Relaxed surfaces of Ti5In2O2 (Imma)

Miller indices refer to the conventional cell with roughly a = 5.9 Å, b = 15.8 Å, c = 6.0 Å. A slab's termination, or an adsorbate's site, needn't be the most stable one. Unless it was free, the lattice is the bulk crystal's, which may come from another functional.

A (031) slab (24 In, 24 O and 60 Ti atoms), relaxed in PBEsol:
108
Lattice="5.8612 0 0 0 23.9003 0 0 0 26.5781" pbc="T T F"
O 0 0.179 7.614
In 0 3.557 7.788
In 2.931 15.371 7.761
Ti 0 15.526 8.043
Ti 2.931 3.595 8.053
Ti 1.506 1.099 8.357
Ti 4.355 1.099 8.357
Ti 1.414 13.039 8.419
Ti 4.447 13.039 8.419
O 0 7.266 8.538
In 0 10.607 8.467
O 2.931 19.19 8.487
Ti 0 22.572 8.85
In 2.931 22.579 8.818
Ti 2.931 10.646 8.946
Ti 1.452 20.2 9.206
Ti 4.41 20.2 9.206
Ti 1.469 8.232 9.307
Ti 4.392 8.232 9.307
O 2.931 2.19 9.409
O 0 14.129 9.439
Ti 0 5.734 9.713
Ti 2.931 17.685 9.667
In 2.931 5.825 9.831
In 0 17.767 9.759
O 0 21.188 10.228
Ti 1.471 3.357 10.346
Ti 4.39 3.357 10.346
O 2.931 9.281 10.28
Ti 1.461 15.31 10.321
Ti 4.4 15.31 10.321
Ti 0 12.676 10.837
In 2.931 12.786 10.84
In 0 0.821 10.852
Ti 2.931 0.801 10.876
O 0 4.461 11.314
O 2.931 16.41 11.28
In 2.931 19.99 11.689
In 0 8.027 11.754
Ti 2.931 8.055 11.813
Ti 0 19.969 11.752
Ti 1.467 17.446 12.325
Ti 4.394 17.446 12.325
O 2.931 23.463 12.35
Ti 1.457 5.499 12.386
Ti 4.404 5.499 12.386
O 0 11.508 12.37
Ti 2.931 15.071 12.842
Ti 0 3.118 12.869
In 2.931 3.057 12.902
In 0 14.991 12.856
Ti 1.465 0.655 13.289
Ti 4.396 0.655 13.289
O 2.931 6.639 13.305
Ti 1.465 12.605 13.289
Ti 4.396 12.605 13.289
O 0 18.572 13.273
Ti 0 10.14 13.736
In 2.931 10.22 13.722
Ti 2.931 22.093 13.71
In 0 22.153 13.676
O 0 1.747 14.228
O 2.931 13.703 14.208
Ti 1.473 19.712 14.192
Ti 4.388 19.712 14.192
Ti 1.463 7.764 14.253
Ti 4.398 7.764 14.253
Ti 2.931 5.242 14.826
Ti 0 17.156 14.765
In 2.931 17.184 14.824
In 0 5.221 14.889
O 0 8.801 15.298
O 2.931 20.75 15.264
Ti 0 0.51 15.702
In 2.931 0.489 15.726
In 0 12.425 15.738
Ti 2.931 12.534 15.741
Ti 1.459 21.854 16.232
Ti 4.402 21.854 16.232
O 2.931 4.022 16.35
Ti 1.47 9.901 16.257
Ti 4.392 9.901 16.257
O 0 15.93 16.298
In 0 19.385 16.747
In 2.931 7.444 16.82
Ti 0 7.525 16.912
Ti 2.931 19.477 16.865
O 2.931 11.082 17.139
O 0 23.021 17.169
Ti 1.462 16.979 17.271
Ti 4.4 16.979 17.271
Ti 1.479 5.01 17.372
Ti 4.382 5.01 17.372
Ti 0 14.565 17.632
Ti 2.931 2.639 17.728
In 0 2.631 17.76
O 2.931 17.945 18.04
O 0 6.021 18.091
In 2.931 14.604 18.111
Ti 1.425 0.212 18.221
Ti 4.437 0.212 18.221
Ti 1.517 12.172 18.159
Ti 4.345 12.172 18.159
Ti 2.931 9.685 18.535
Ti 0 21.616 18.526
In 0 9.84 18.817
In 2.931 21.654 18.791
O 2.931 1.131 18.964
